Relaxed structures: Si0.03125Ge0.96875/Si0.25Ge0.75 on Si0.5Ge0.5(001)

Each layer is strained to the substrate's lattice, and an alloy is one quasirandom cell.

A superlattice of the two layers (Ge84Si12), relaxed in r2SCAN:
96
Lattice="7.8362 0 0 0 7.8362 0 0 0 34.0267" pbc="T T T"
Ge 3.922 0.021 0.709
Ge 3.922 3.895 0.708
Ge 7.832 3.919 0.728
Si 7.832 7.835 0.729
Ge 5.9 0.005 2.128
Ge 1.963 3.919 2.147
Ge 1.936 7.835 2.119
Ge 5.873 3.913 2.155
Ge 1.956 1.952 3.566
Ge 5.88 1.952 3.575
Ge 1.959 5.883 3.567
Ge 5.878 5.883 3.567
Ge 0.002 1.959 5.004
Ge 3.916 1.955 4.999
Ge 0 5.876 4.999
Ge 3.918 5.881 4.999
Ge 3.917 0 6.433
Ge 0.001 3.919 6.431
Ge 3.917 3.918 6.433
Ge 0.001 7.835 6.43
Ge 1.958 -0.001 7.86
Ge 5.878 0 7.859
Ge 1.954 3.918 7.866
Ge 5.882 3.918 7.865
Ge 1.954 1.955 9.294
Ge 5.883 1.955 9.294
Ge 1.954 5.881 9.294
Ge 5.882 5.881 9.294
Ge 0.001 1.932 10.739
Ge 3.918 1.959 10.715
Ge 0.001 5.904 10.739
Ge 3.917 5.877 10.715
Si 0.001 0 12.141
Ge 3.918 0 12.143
Ge 0.001 3.918 12.144
Ge 3.918 3.918 12.145
Ge 1.931 0.002 13.547
Ge 5.906 0.001 13.543
Ge 1.958 3.916 13.576
Ge 5.879 3.918 13.572
Ge 1.955 1.952 15
Ge 5.881 1.952 14.987
Ge 1.951 5.885 14.991
Ge 5.886 5.885 14.987
Ge 3.925 1.952 16.422
Ge 7.828 1.955 16.428
Ge 3.92 5.885 16.411
Ge 7.835 5.881 16.433
Ge 3.924 3.922 17.844
Ge 7.829 0.004 17.87
Ge 7.83 3.915 17.853
Ge 3.927 7.833 17.86
Ge 1.963 0.009 19.283
Ge 1.959 3.911 19.268
Ge 5.878 3.94 19.293
Ge 5.874 7.816 19.317
Ge 1.982 1.966 20.722
Ge 5.854 1.971 20.724
Ge 1.953 5.872 20.685
Si 5.881 5.866 20.696
Si 3.919 1.991 22.115
Ge 7.835 1.965 22.147
Ge 3.939 5.844 22.08
Ge 7.812 5.871 22.106
Ge 3.926 0.018 23.459
Si 0.016 3.933 23.513
Si 3.9 3.903 23.484
Si 7.827 7.821 23.49
Si 1.965 3.924 24.837
Ge 5.869 3.946 24.865
Ge 1.94 7.829 24.859
Ge 5.895 7.807 24.888
Ge 1.955 1.991 26.248
Ge 5.881 1.964 26.272
Ge 1.986 5.844 26.266
Si 5.852 5.871 26.288
Ge 0.001 1.97 27.691
Ge 3.918 1.965 27.683
Si 3.94 5.87 27.653
Ge 7.813 5.867 27.659
Ge 7.828 3.925 29.113
Ge 3.928 3.955 29.081
Ge 3.922 7.799 29.062
Ge 7.834 7.83 29.096
Ge 1.966 3.925 30.512
Ge 5.872 3.946 30.544
Ge 1.97 7.831 30.502
Ge 5.868 7.809 30.525
Ge 1.991 1.954 31.938
Ge 5.846 1.953 31.945
Ge 1.955 5.883 31.934
Si 5.88 5.885 31.931
Si 3.918 1.957 33.343
Ge 3.946 5.878 33.322
Ge 7.807 5.905 33.345
Ge 0.001 1.931 33.352
